Relaxed structures: Pm-3n Nb3Pt(100) on P42/nmc HfO2(001)

1 cell of Nb3Pt(100) on 2 of HfO2(001), with [001] along [110]; the film is strained by −2.3% and −2.3% in the plane and +2.1% along its normal. The learned potential PET-MAD placed the film on the substrate, for up to three pairs of terminations. DFT then relaxed up to 6 Å on each side of the interface, with the rest of the substrate held and the rest of the film rigid, and the same atoms of each slab alone.

The interface (14 Hf, 15 Nb, 28 O and 5 Pt atoms), relaxed in r2SCAN+rVV10:
62
Lattice="3.5642 3.5642 0 -3.5642 3.5642 0 0 0 43.2" pbc="T T F"
O -1.809 3.572 6.613
O 1.755 3.572 6.613
Hf 1.76 1.789 7.557
Hf 1.76 5.354 7.557
O -0.022 1.791 8.49
O -0.022 5.355 8.49
O -1.803 3.571 9.222
O 1.761 3.571 9.222
Hf -0.024 3.565 10.195
Hf 3.541 3.565 10.195
O -0.004 1.783 11.194
O -0.004 5.347 11.194
O -1.78 3.564 11.791
O 1.784 3.564 11.791
Hf -1.782 1.782 12.805
Hf 1.782 1.782 12.805
O 0 1.782 13.843
O 0 5.346 13.843
O -1.782 3.564 14.343
O 1.782 3.564 14.343
Hf 0 0 15.381
Hf 0 3.564 15.381
O 0 1.782 16.419
O 0 5.346 16.419
O -1.782 3.564 16.919
O 1.782 3.564 16.919
Hf -1.782 1.782 17.957
Hf 1.782 1.782 17.957
O 0.014 5.702 18.874
O -0.026 1.791 19.021
O 1.662 3.672 19.483
O -1.656 3.803 19.688
Hf 3.496 3.592 20.435
Hf 0.058 3.522 20.731
O 0.477 5.441 21.413
O 0.197 1.692 21.641
O 1.995 3.447 22.058
O -1.18 3.644 22.62
Hf 1.804 5.249 23.074
Hf 1.742 1.881 23.346
O 0.096 5.6 24.127
O -0.07 1.534 24.199
Nb -0.016 3.582 25.02
Nb 2.613 4.431 26.081
Nb 0.854 6.206 26.146
Pt 1.738 1.751 26.447
Nb -0.048 3.523 27.591
Pt 1.713 5.306 28.813
Nb 0.822 0.864 28.891
Nb 2.614 2.637 28.893
Nb -0.073 3.524 30.191
Pt 1.711 1.75 31.48
Nb 2.596 4.422 31.48
Nb 0.823 6.2 31.477
Nb -0.076 3.527 32.823
Pt 1.708 5.312 34.045
Nb 0.818 0.858 34.054
Nb 2.6 2.642 34.058
Nb -0.074 3.534 35.526
Pt 1.705 1.75 36.537
Nb 2.574 4.447 36.587
Nb 0.842 6.178 36.58

The strained slab of Pm-3n Nb3Pt(100) alone (15 Nb and 5 Pt atoms), relaxed in r2SCAN+rVV10:
20
Lattice="3.5642 3.5642 0 -3.5642 3.5642 0 0 0 25.6" pbc="T T F"
Nb -0.107 3.437 7.032
Pt -1.891 5.219 8.095
Nb 2.538 4.355 8.246
Nb 0.803 6.09 8.245
Nb -0.109 3.438 9.527
Nb -2.785 4.331 10.767
Nb -1.001 6.113 10.765
Pt 1.671 5.222 10.862
Nb -0.111 3.44 12.152
Nb 2.558 4.333 13.423
Pt -1.892 5.225 13.424
Nb 0.784 6.111 13.42
Nb -0.114 3.439 14.767
Nb -2.785 4.333 15.998
Pt 1.67 5.223 15.988
Nb -1.003 6.118 16.001
Nb -0.112 3.445 17.469
Nb 2.535 4.359 18.53
Pt -1.898 5.225 18.48
Nb 0.803 6.089 18.524

The interface (14 Hf, 15 Nb, 28 O and 5 Pt atoms), relaxed in r2SCAN+rVV10:
62
Lattice="3.5642 3.5642 0 -3.5642 3.5642 0 0 0 44.8" pbc="T T F"
O -1.809 3.572 6.933
O 1.755 3.572 6.933
Hf 1.76 1.789 7.877
Hf 1.76 5.354 7.877
O -0.022 1.791 8.81
O -0.022 5.355 8.81
O -1.803 3.571 9.542
O 1.761 3.571 9.542
Hf -0.024 3.565 10.515
Hf 3.541 3.565 10.515
O -0.004 1.783 11.514
O -0.004 5.347 11.514
O -1.78 3.564 12.111
O 1.784 3.564 12.111
Hf -1.782 1.782 13.125
Hf 1.782 1.782 13.125
O 0 1.782 14.163
O 0 5.346 14.163
O -1.782 3.564 14.663
O 1.782 3.564 14.663
Hf 0 0 15.701
Hf 0 3.564 15.701
O 0 1.782 16.739
O 0 5.346 16.739
O -1.782 3.564 17.239
O 1.782 3.564 17.239
Hf -1.782 1.782 18.277
Hf 1.782 1.782 18.277
O -0.013 5.738 19.171
O 0.018 1.791 19.307
O -1.645 3.681 19.943
O 1.651 3.819 19.97
Hf -0.001 0.065 20.712
Hf 0.003 3.544 21.163
O -0.274 5.503 21.763
O 0.311 1.669 21.908
O -1.427 3.387 22.837
O 1.524 3.806 22.843
Hf -1.679 5.372 23.342
Hf -1.61 1.771 24.108
O -0.104 5.873 24.525
O 0.353 1.522 24.654
Nb -3.118 3.584 26.291
Nb -1.306 5.328 26.39
Pt 1.313 4.399 26.675
Nb -0.519 2.649 27.566
Pt -2.285 4.397 28.947
Nb 2.208 3.483 29.042
Nb 0.4 5.279 29.087
Nb -0.483 2.599 30.236
Nb -3.14 3.473 31.621
Pt 1.312 4.361 31.62
Nb -1.363 5.249 31.62
Nb -0.471 2.577 32.9
Pt -2.252 4.357 34.188
Nb 2.197 3.467 34.261
Nb 0.422 5.242 34.26
Nb -0.476 2.568 35.521
Nb -3.13 3.489 36.76
Nb -1.384 5.234 36.765
Pt 1.3 4.353 36.862
Nb -0.488 2.57 37.977

The strained slab of Pm-3n Nb3Pt(100) alone (15 Nb and 5 Pt atoms), relaxed in r2SCAN+rVV10:
20
Lattice="3.5642 3.5642 0 -3.5642 3.5642 0 0 0 25.6" pbc="T T F"
Nb -3.123 3.389 7.034
Nb -1.357 5.153 7.036
Pt 1.323 4.27 7.146
Nb -0.459 2.487 8.072
Pt -2.241 4.269 9.539
Nb 2.222 3.37 9.621
Nb 0.424 5.169 9.621
Nb -0.459 2.488 10.804
Nb -3.129 3.382 12.178
Pt 1.323 4.271 12.176
Nb -1.352 5.158 12.177
Nb -0.46 2.486 13.457
Pt -2.241 4.267 14.745
Nb 2.208 3.376 14.817
Nb 0.433 5.151 14.816
Nb -0.465 2.478 16.077
Nb -3.119 3.398 17.317
Nb -1.374 5.143 17.321
Pt 1.311 4.263 17.419
Nb -0.477 2.479 18.534
